Relaxed structures from a DFT study of the aqueous cleavage of the Si-N bond of Si(SiH3)(NH2)2-NHSiH3 (a cluster model of silicon-rich nitride) by F⁻; 3 further explicit waters

They can include metastable forms and fragments. Learned potentials proposed many of the starting structures.

The reactants' complex (1 F, 17 H, 3 N, 3 O and 3 Si atoms, charge -1, singlet), relaxed in B3LYP-D4 in a continuum of water:
27
pbc="F F F"
N -0.973 -0.283 -2.094
Si -1.083 -0.568 -0.379
N -0.409 -2.165 -0.198
Si -3.316 -0.485 0.363
N -0.134 0.575 0.478
Si -0.523 1.686 1.736
F 2.661 0.649 -0.282
O 2.477 -1.991 -0.244
O 1.697 0.62 -2.748
O 3.239 1.981 1.861
H -1.462 0.544 -2.44
H -1.213 -1.07 -2.701
H -0.711 -2.864 -0.88
H -0.489 -2.576 0.733
H -4.078 -1.515 -0.401
H -3.98 0.824 0.114
H -3.477 -0.806 1.809
H 0.862 0.594 0.193
H -1.986 1.635 1.975
H 0.167 1.366 3.014
H -0.148 3.079 1.374
H 2.606 -1.009 -0.243
H 1.495 -2.091 -0.265
H 2.108 0.67 -1.849
H 0.79 0.276 -2.564
H 2.864 1.472 2.595
H 3.017 1.452 1.044

The products' complex (1 F, 17 H, 3 N, 3 O and 3 Si atoms, charge -1, singlet), relaxed in B3LYP-D4 in a continuum of water:
27
pbc="F F F"
N -1.512 -0.484 0.441
Si 0.159 -1.034 0.316
N -0.631 -2.342 -1.298
Si 0.796 -3.004 1.446
N 0.969 2.498 -0.12
Si 0.898 3.026 1.525
F 0.613 -0.094 1.712
O 1.145 -0.376 -0.764
O 0.024 0.452 -2.978
O -1.666 1.929 -1.078
H -2.257 -1.079 0.087
H -1.685 1.072 -0.573
H -1.342 -3.032 -1.041
H -1.025 -1.755 -2.038
H 2.182 -2.908 1.998
H 0.769 -4.257 0.632
H -0.083 -3.275 2.625
H 0.145 -2.856 -1.721
H 1.999 2.547 2.405
H -0.387 2.628 2.148
H 0.963 4.512 1.499
H 0.488 0.097 -2.148
H -0.796 2.307 -0.797
H -0.669 1.019 -2.591
H 1.127 1.49 -0.303
H -1.779 -0.134 1.361
H 1.553 3.055 -0.744

An intermediate (1 F, 17 H, 3 N, 3 O and 3 Si atoms, charge -1, singlet), relaxed in B3LYP-D4 in a continuum of water:
27
pbc="F F F"
N -0.413 0.109 1.564
Si -0.16 0.632 -0.11
N 0.052 -0.62 -1.355
Si -2.576 0.76 -0.557
N 0.155 2.318 -0.488
Si 1.678 3.12 -0.439
F 1.625 0.481 0.227
O 2.519 -1.944 1.128
O -0.881 -3.159 -0.786
O -0.129 -2.661 1.849
H -1.301 0.365 1.994
H 0.339 0.348 2.213
H 2.272 -1.058 0.789
H -0.516 -0.483 -2.191
H -3.295 1.861 0.173
H -3.363 -0.468 -0.195
H -2.944 0.997 -1.996
H -0.637 2.899 -0.755
H 1.437 4.536 -0.841
H 2.691 2.573 -1.382
H 2.31 3.16 0.908
H 1.017 -0.773 -1.656
H 1.657 -2.313 1.425
H -0.528 -2.238 -0.99
H -0.296 -3.763 -1.267
H -0.417 -3.002 0.973
H -0.296 -1.678 1.766

An intermediate (1 F, 17 H, 3 N, 3 O and 3 Si atoms, charge -1, singlet), relaxed in B3LYP-D4 in a continuum of water:
27
pbc="F F F"
N 1.842 1.075 -0.342
Si 1.256 0.007 0.915
N 0.067 0.494 2.077
Si 2.102 -2.198 0.887
N -0.315 -0.502 -0.311
Si -1.5 -1.667 0.335
F 2.554 0.451 1.986
O 0.063 3.361 -0.296
O -1.85 1.682 -1.003
O -2.235 0.386 -3.224
H 2.823 1.342 -0.275
H 1.61 0.883 -1.314
H 0.381 0.946 2.931
H -0.86 0.819 1.817
H 1.495 -3.095 -0.143
H 3.566 -2.172 0.593
H 1.96 -2.908 2.193
H 0.074 -0.848 -1.194
H -0.841 -2.586 1.286
H -2.073 -2.446 -0.788
H -2.563 -0.898 1.015
H 0.778 2.686 -0.232
H -0.728 2.788 -0.549
H -0.861 0.382 -0.57
H -2.11 0.885 -2.343
H -2.008 -0.533 -3.024
H -2.63 1.665 -0.429

A reactant or product on its own (11 H, 3 N and 3 Si atoms, singlet), relaxed in B3LYP-D4 in a continuum of water:
17
pbc="F F F"
N -1.863 0.759 1.102
Si -0.339 0.239 0.487
N 1.097 1.177 0.689
Si 0.111 -1.832 1.507
N -0.532 0.161 -1.229
Si 0.711 0.241 -2.428
H -2.314 1.584 0.705
H -2.051 0.699 2.101
H 1.603 1.142 1.572
H 1.153 2.115 0.291
H 0.296 -1.729 2.983
H -1.001 -2.795 1.269
H 1.352 -2.442 0.951
H -1.458 -0.099 -1.568
H 1.833 -0.691 -2.141
H 0.105 -0.131 -3.733
H 1.297 1.601 -2.558

A reactant or product on its own (1 F, 7 H, 2 N and 2 Si atoms, singlet), relaxed in B3LYP-D4 in a continuum of water:
12
pbc="F F F"
N -0.76 -1.39 -0.888
Si 0.3 -0.489 0.078
N -0.02 -0.864 1.713
F 1.882 -0.915 -0.084
Si 0.235 1.76 -0.591
H -1.011 -2.354 -0.673
H -0.952 -1.151 -1.858
H 0.647 -0.6 2.436
H -0.974 -0.806 2.063
H -1.079 2.361 -0.237
H 0.432 1.912 -2.059
H 1.3 2.536 0.101
